Relaxed structures: P63/mmc VP(10-10) on Pmmn TaNi3(010)

2 cells of VP(10-10) on 2 of TaNi3(010), with [1-210] along [10-1]; the film is strained by +2.0% and −4.8% in the plane and +1.4% along its normal. The learned potential PET-MAD placed the film on the substrate, for up to three pairs of terminations. DFT then relaxed up to 6 Å on each side of the interface, with the rest of the substrate held and the rest of the film rigid, and the same atoms of each slab alone.

The strained slab of P63/mmc VP(10-10) alone (20 P and 20 V atoms), relaxed in r2SCAN+rVV10:
40
Lattice="4.1985 4.4928 0 -4.1985 4.4928 0 0 0 26.88" pbc="T T F"
P -2.129 5.589 6.939
P -0.029 7.835 6.939
V 0.02 1.05 8.014
V 2.119 3.296 8.014
V -2.178 3.388 8.014
V -0.079 5.635 8.014
P -0.029 3.342 8.806
P 2.07 5.589 8.805
P -3.178 4.466 9.762
P -1.079 6.712 9.762
V 1.01 2.231 10.68
V -1.069 4.454 10.68
V 3.109 4.477 10.681
V 1.03 6.701 10.68
P -1.079 2.219 11.625
P 1.02 4.466 11.625
P -2.128 5.589 12.498
P -0.029 7.835 12.498
V -0.03 1.097 13.442
V -2.128 3.343 13.44
V 2.069 3.343 13.442
V -0.029 5.59 13.44
P -0.03 3.343 14.384
P 2.07 5.589 14.384
P -3.178 4.465 15.236
P -1.079 6.711 15.236
V 1.034 2.202 16.175
V 3.133 4.449 16.175
V -1.094 4.481 16.175
V 1.005 6.727 16.175
P -1.078 2.217 17.05
P 1.022 4.463 17.05
P -2.128 5.587 18.076
P -0.028 7.833 18.076
V -0.102 1.16 18.814
V -2.054 3.275 18.812
V 1.997 3.406 18.814
V 0.046 5.522 18.812
P -0.027 3.343 19.945
P 2.072 5.59 19.945

The interface (30 Ni, 20 P, 10 Ta and 20 V atoms), relaxed in r2SCAN+rVV10:
80
Lattice="4.1985 4.4928 0 -4.1985 4.4928 0 0 0 38.4" pbc="T T F"
Ni -0.002 0.766 6.579
Ni -0.003 5.259 6.579
Ta -2.099 3.851 6.689
Ta 2.099 3.852 6.689
Ni -0.002 2.939 7.772
Ni -2.101 6.045 7.768
Ni 2.097 6.045 7.768
Ni -0.002 7.432 7.772
Ta -0.004 0.681 9.034
Ta -0.004 5.174 9.034
Ni -2.102 3.685 9.061
Ni 2.096 3.685 9.061
Ni -0.001 2.96 10.322
Ni -2.1 6.033 10.335
Ni 2.099 6.033 10.335
Ni -0.001 7.453 10.322
Ni 0 0.814 11.588
Ta -2.099 3.817 11.588
Ta 2.099 3.817 11.588
Ni 0 5.306 11.588
Ni -2.109 6.034 12.843
Ni 2.112 6.022 12.844
Ni -0.014 7.465 12.836
Ni 0.01 2.954 12.865
Ni -2.097 3.663 14.054
Ni 2.098 3.702 14.141
Ta 0.014 5.182 14.096
Ta 0.003 0.695 14.166
Ni -2.109 6.053 15.339
Ni -0.051 7.455 15.312
Ni -0.016 2.984 15.392
Ni 2.147 6.007 15.38
Ta -2.182 3.823 16.452
Ni 0.137 5.355 16.553
Ta 2.021 3.745 16.744
Ni 0.081 0.969 16.91
Ni -1.67 5.798 17.81
Ni 0.063 7.5 17.783
Ni 2.037 6.173 17.898
Ni -0.409 3.542 18.055
P 1.129 2.319 18.942
P 3.279 4.575 18.887
V -2.976 4.517 19.791
V 1.235 4.473 19.936
V -0.89 2.179 20.034
V -0.951 6.804 19.972
P -0.902 4.504 20.801
P 1.178 6.753 20.804
P 0.179 1.082 21.721
P 2.244 3.391 21.756
V 0.135 3.37 22.64
V 2.257 5.637 22.645
V -1.935 5.617 22.65
V 0.154 7.854 22.659
P -1.952 3.38 23.603
P 0.16 5.616 23.595
P 1.202 2.252 24.468
P 3.301 4.498 24.468
V -0.898 2.253 25.412
V -2.997 4.5 25.41
V 1.201 4.499 25.412
V -0.897 6.746 25.41
P -0.898 4.499 26.355
P 1.201 6.745 26.355
P 0.152 1.128 27.206
P 2.251 3.375 27.206
V 0.166 3.359 28.145
V -1.962 5.637 28.145
V 2.265 5.605 28.145
V 0.137 7.883 28.145
P -1.946 3.373 29.02
P 0.153 5.62 29.02
P 1.203 2.25 30.047
P 3.302 4.497 30.047
V -0.97 2.316 30.784
V -2.922 4.432 30.783
V 1.129 4.562 30.784
V -0.823 6.678 30.783
P -0.895 4.499 31.915
P 1.204 6.746 31.915

The interface (30 Ni, 20 P, 10 Ta and 20 V atoms), relaxed in r2SCAN+rVV10:
80
Lattice="4.1985 4.4928 0 -4.1985 4.4928 0 0 0 40.32" pbc="T T F"
Ni -0.003 2.921 7.42
Ni -2.099 6.011 7.438
Ni 2.099 6.011 7.438
Ni -0.003 7.414 7.42
Ni -2.101 3.682 8.486
Ni 2.098 3.682 8.486
Ta 0.001 0.685 8.58
Ta 0.001 5.178 8.58
Ni -0.001 2.965 9.847
Ni -0.001 7.457 9.847
Ni -2.1 6.028 9.859
Ni 2.099 6.028 9.859
Ni -0.002 0.811 11.08
Ta -2.101 3.814 11.05
Ta 2.098 3.814 11.05
Ni -0.002 5.304 11.08
Ni 0 2.956 12.336
Ni -2.099 6.03 12.332
Ni 2.099 6.03 12.332
Ni 0 7.449 12.336
Ta 0.012 0.659 13.613
Ni -2.093 3.678 13.576
Ni 2.111 3.666 13.615
Ta 0.007 5.154 13.604
Ni 0.011 2.929 14.824
Ni 2.116 6.004 14.821
Ni -2.086 6.032 14.893
Ni 0.019 7.421 14.857
Ta -2.09 3.834 16.076
Ta 2.145 3.765 16.145
Ni 0.016 5.254 16.128
Ni 0.031 0.747 16.157
Ni 2.136 6.026 17.206
Ni 0.034 2.903 17.272
Ni 0.028 7.392 17.377
Ni -2.046 6.001 17.574
Ni -1.989 3.68 18.646
Ta 0.048 5.138 18.674
Ta 0.056 0.447 18.808
P 1.192 2.846 19.114
P 2.229 6.174 19.285
Ni -0.954 7.293 19.778
V -2.038 5.049 20.73
V -0.349 2.408 20.846
V 1.654 4.611 20.881
V 1.162 7.256 20.994
P 3.958 4.621 21.504
P 1.864 2.514 21.79
P -1.366 3.651 22.549
P 0.659 5.744 22.668
V 2.846 5.803 23.404
V 0.745 3.549 23.538
V 0.731 8.057 23.531
V -1.399 5.775 23.648
P 0.69 1.287 24.491
P 2.841 3.556 24.493
P -0.319 4.658 25.354
P 1.78 6.904 25.354
V -0.319 2.412 26.297
V -2.419 4.659 26.298
V 1.78 4.659 26.297
V -0.32 6.905 26.298
P 1.78 2.412 27.241
P 3.879 4.658 27.241
P -1.369 3.534 28.092
P 0.731 5.781 28.092
V 0.715 3.55 29.031
V -1.355 5.764 29.031
V 2.815 5.796 29.031
V 0.744 8.011 29.031
P 0.732 1.286 29.907
P 2.831 3.533 29.907
P -0.318 4.656 30.933
P 1.781 6.903 30.933
V -0.244 2.345 31.669
V 1.855 4.591 31.669
V -2.491 4.722 31.67
V -0.392 6.968 31.67
P 1.783 2.413 32.801
P 3.882 4.659 32.801
